Relaxed structures: P4/mmm Ca3BN3(100) on P42/mnm TiO2(110)

2 cells of Ca3BN3(100) on 3 of TiO2(110), with [010] along [1-11]; the film is strained by +1.0% and −0.7% in the plane and +0.0% along its normal. The learned potential PET-MAD placed the film on the substrate, for up to three pairs of terminations. DFT then relaxed up to 6 Å on each side of the interface, with the rest of the substrate held and the rest of the film rigid, and the same atoms of each slab alone.

The interface (14 B, 42 Ca, 42 N, 72 O and 36 Ti atoms), relaxed in r2SCAN+rVV10:
206
Lattice="2.9574 6.4877 0 -5.9148 6.4877 0 0 0 57.6" pbc="T T F"
O -5.905 6.484 6.631
O -2.947 6.484 6.631
O 0.01 6.484 6.631
Ti -4.418 6.491 7.693
Ti -1.461 6.491 7.693
Ti 1.497 6.491 7.693
O -1.474 2.026 7.759
O -1.473 4.46 7.765
O 1.485 4.46 7.765
O -4.431 8.514 7.759
O -1.474 8.514 7.759
O -1.473 10.948 7.765
Ti -2.954 3.245 8.087
Ti 0.004 3.245 8.087
Ti -2.954 9.732 8.087
O 0 0.003 9.17
O -2.957 6.491 9.17
O 0 6.491 9.17
O 0 3.242 9.884
O -2.957 9.73 9.884
O 0 9.73 9.884
Ti -5.903 6.487 11.022
Ti -2.946 6.487 11.022
Ti 0.012 6.487 11.022
O -4.437 5.187 11.13
O -1.48 5.187 11.13
O 1.478 5.187 11.13
O -4.437 7.786 11.131
O -1.479 7.786 11.131
O 1.478 7.786 11.131
Ti -1.479 3.243 11.242
Ti 1.478 3.243 11.242
Ti -1.479 9.731 11.242
O -2.957 3.244 12.418
O 0 3.244 12.418
O -2.957 9.732 12.418
O 0 0 13.122
O -2.957 6.488 13.122
O 0 6.488 13.122
O -1.479 1.974 14.392
Ti -2.957 3.244 14.392
Ti 0 3.244 14.392
O -1.479 4.514 14.392
O 1.479 4.514 14.392
Ti -4.436 6.488 14.392
Ti -1.479 6.488 14.392
Ti 1.479 6.488 14.392
O -4.436 8.462 14.392
O -1.479 8.462 14.392
Ti -2.957 9.732 14.392
O -1.479 11.001 14.392
O 0 0 15.662
O -2.957 6.488 15.662
O 0 6.488 15.662
O -2.957 3.244 16.366
O 0 3.244 16.366
O -2.957 9.732 16.366
Ti 0 0 17.636
Ti -1.479 3.244 17.636
Ti 1.479 3.244 17.636
O -4.436 5.218 17.636
O -1.479 5.218 17.636
O 1.479 5.218 17.636
Ti -2.957 6.488 17.636
Ti 0 6.488 17.636
O -4.436 7.758 17.636
O -1.479 7.758 17.636
O 1.479 7.758 17.636
Ti -1.479 9.732 17.636
O -2.957 3.244 18.906
O 0 3.244 18.906
O -2.957 9.732 18.906
O 0 0 19.61
O -2.957 6.488 19.61
O 0 6.488 19.61
Ti -4.436 6.489 20.685
O -1.476 1.973 20.914
Ti -2.948 3.281 20.933
O -1.48 4.515 20.906
O 1.488 4.522 20.899
Ti -1.396 6.526 20.911
Ti 1.391 6.457 20.903
O -4.431 8.45 20.893
O -1.48 8.454 20.905
Ti -2.966 9.733 20.933
O -1.478 11.014 20.884
Ti -0.02 3.216 20.952
O -5.896 6.497 22.115
O -2.974 6.469 22.129
O 0.001 6.484 22.124
O 0.032 3.237 22.899
O -2.984 3.285 22.903
O -2.948 9.742 22.881
Ti -0.02 0.102 23.874
Ti -2.943 6.41 23.895
Ti -1.492 9.778 24.202
Ti 1.42 3.22 24.252
O -4.412 7.716 24.348
O 1.56 7.762 24.314
Ti -1.523 3.254 24.36
O -1.568 5.236 24.359
O -4.477 5.284 24.384
O 1.617 5.284 24.407
O -1.614 7.708 24.399
Ti 0.01 6.493 24.753
O -0.045 9.619 25.446
O 0.014 3.353 25.454
O -2.961 9.736 25.462
N 0.045 6.529 26.487
Ca -3.537 11.687 26.64
Ca -2.189 7.874 26.672
Ca -0.647 4.97 28.226
B -4.357 6.543 28.222
Ca 0.846 8.091 28.214
N -3.048 6.229 28.277
N -5.668 6.86 28.251
N -1.668 9.243 28.477
B -2.887 9.796 28.481
N -4.105 10.353 28.454
N -1.386 3.288 29.799
Ca 0.67 2.308 29.851
Ca -3.437 4.282 29.858
N 0.095 6.541 29.909
Ca 2.15 5.605 30.053
Ca -1.96 7.479 30.06
Ca -0.631 4.897 31.717
Ca 0.831 8.184 31.714
N -3.092 6.017 31.77
B -4.333 6.538 31.763
N -5.575 7.059 31.762
N -1.604 9.289 31.799
B -2.857 9.784 31.787
N -4.11 10.278 31.791
Ca 0.668 2.379 33.492
N -1.375 3.297 33.492
Ca -3.421 4.21 33.492
Ca 2.147 5.623 33.492
N 0.104 6.54 33.492
Ca -1.943 7.454 33.492
Ca -0.639 4.916 35.265
N -3.086 6.039 35.264
B -4.333 6.54 35.265
N -5.582 7.035 35.263
Ca 0.84 8.16 35.265
N -1.607 9.282 35.264
B -2.854 9.784 35.265
N -4.103 10.279 35.263
Ca 0.668 2.379 37.038
N -1.375 3.297 37.038
Ca -3.421 4.21 37.038
Ca 2.147 5.623 37.038
N 0.104 6.54 37.038
Ca -1.943 7.454 37.038
Ca -0.639 4.916 38.811
N -3.086 6.039 38.809
B -4.333 6.54 38.81
N -5.582 7.035 38.809
Ca 0.84 8.16 38.811
N -1.607 9.282 38.809
B -2.854 9.784 38.81
N -4.103 10.279 38.809
Ca 0.668 2.379 40.584
N -1.375 3.297 40.584
Ca -3.421 4.21 40.584
Ca 2.147 5.623 40.584
N 0.104 6.54 40.584
Ca -1.943 7.454 40.584
Ca -0.639 4.916 42.357
N -3.086 6.039 42.355
B -4.333 6.54 42.356
N -5.582 7.035 42.355
Ca 0.84 8.16 42.357
N -1.607 9.282 42.355
B -2.854 9.784 42.356
N -4.103 10.279 42.355
Ca 0.668 2.379 44.129
N -1.375 3.297 44.13
Ca -3.421 4.21 44.129
Ca 2.147 5.623 44.129
N 0.104 6.54 44.13
Ca -1.943 7.454 44.129
Ca -0.634 4.927 45.875
N -3.085 6.042 45.874
B -4.332 6.541 45.873
N -5.582 7.038 45.872
Ca 0.837 8.149 45.877
N -1.618 9.256 45.873
B -2.854 9.784 45.873
N -4.09 10.311 45.871
Ca 0.712 2.357 47.595
N -1.374 3.293 47.591
Ca -3.461 4.231 47.597
Ca 2.177 5.602 47.774
N 0.104 6.538 47.758
Ca -1.97 7.474 47.778
Ca -0.676 4.84 49.283
Ca 0.885 8.234 49.285
N -3.13 5.933 49.374
B -4.332 6.539 49.399
N -5.535 7.142 49.37
N -1.574 9.366 49.375
B -2.853 9.784 49.411
N -4.133 10.201 49.374
N -1.371 3.292 50.899
Ca 0.599 2.406 51.014
Ca -3.343 4.179 51.016

The strained slab of P4/mmm Ca3BN3(100) alone (14 B, 42 Ca and 42 N atoms), relaxed in r2SCAN+rVV10:
98
Lattice="2.9574 6.4877 0 -5.9148 6.4877 0 0 0 38.4" pbc="T T F"
Ca 2.111 5.643 7
Ca -1.874 7.434 7.001
N 0.118 6.538 7.104
N -3.033 6.136 8.64
B -4.319 6.539 8.594
N -5.605 6.943 8.639
N -1.642 9.163 8.641
B -2.839 9.783 8.605
N -4.036 10.402 8.641
Ca -0.575 4.999 8.723
Ca 0.814 8.078 8.723
Ca 0.715 2.356 10.222
N -1.36 3.295 10.238
Ca -3.435 4.233 10.222
Ca 2.196 5.603 10.42
N 0.119 6.539 10.408
Ca -1.959 7.474 10.42
Ca -0.624 4.907 12.138
N -3.077 6.013 12.133
B -4.318 6.538 12.132
N -5.558 7.064 12.132
Ca 0.861 8.17 12.139
N -1.587 9.286 12.132
B -2.839 9.782 12.133
N -4.091 10.279 12.132
Ca 0.684 2.379 13.881
N -1.359 3.296 13.881
Ca -3.405 4.21 13.881
Ca 2.163 5.623 13.881
N 0.12 6.54 13.881
Ca -1.927 7.454 13.881
Ca -0.623 4.916 15.655
N -3.07 6.038 15.653
B -4.317 6.54 15.654
N -5.566 7.035 15.652
Ca 0.856 8.159 15.655
N -1.591 9.282 15.653
B -2.838 9.783 15.654
N -4.087 10.279 15.652
Ca 0.684 2.379 17.427
N -1.359 3.296 17.427
Ca -3.405 4.21 17.427
Ca 2.163 5.623 17.427
N 0.12 6.54 17.427
Ca -1.927 7.454 17.427
Ca -0.623 4.916 19.2
N -3.07 6.038 19.198
B -4.317 6.54 19.2
N -5.566 7.035 19.198
Ca 0.856 8.159 19.2
N -1.591 9.282 19.198
B -2.838 9.783 19.2
N -4.087 10.279 19.198
Ca 0.684 2.379 20.973
N -1.359 3.296 20.973
Ca -3.405 4.21 20.973
Ca 2.163 5.623 20.973
N 0.12 6.54 20.973
Ca -1.927 7.454 20.973
Ca -0.623 4.916 22.746
N -3.07 6.038 22.744
B -4.317 6.54 22.745
N -5.566 7.035 22.744
Ca 0.856 8.159 22.746
N -1.591 9.282 22.744
B -2.838 9.783 22.745
N -4.087 10.279 22.744
Ca 0.684 2.379 24.518
N -1.359 3.296 24.519
Ca -3.405 4.21 24.518
Ca 2.163 5.623 24.518
N 0.12 6.54 24.519
Ca -1.927 7.454 24.518
Ca -0.618 4.927 26.264
N -3.069 6.041 26.264
B -4.316 6.541 26.262
N -5.566 7.037 26.261
Ca 0.853 8.149 26.265
N -1.602 9.256 26.262
B -2.837 9.784 26.263
N -4.074 10.31 26.26
Ca 0.728 2.357 27.984
N -1.358 3.293 27.98
Ca -3.445 4.231 27.986
N 0.121 6.538 28.147
Ca 2.193 5.602 28.163
Ca -1.954 7.474 28.167
Ca -0.66 4.84 29.672
Ca 0.901 8.234 29.674
N -3.114 5.933 29.763
B -4.316 6.539 29.788
N -5.519 7.142 29.759
N -1.557 9.366 29.764
B -2.837 9.784 29.8
N -4.117 10.201 29.763
N -1.354 3.292 31.288
Ca 0.615 2.406 31.403
Ca -3.326 4.178 31.405
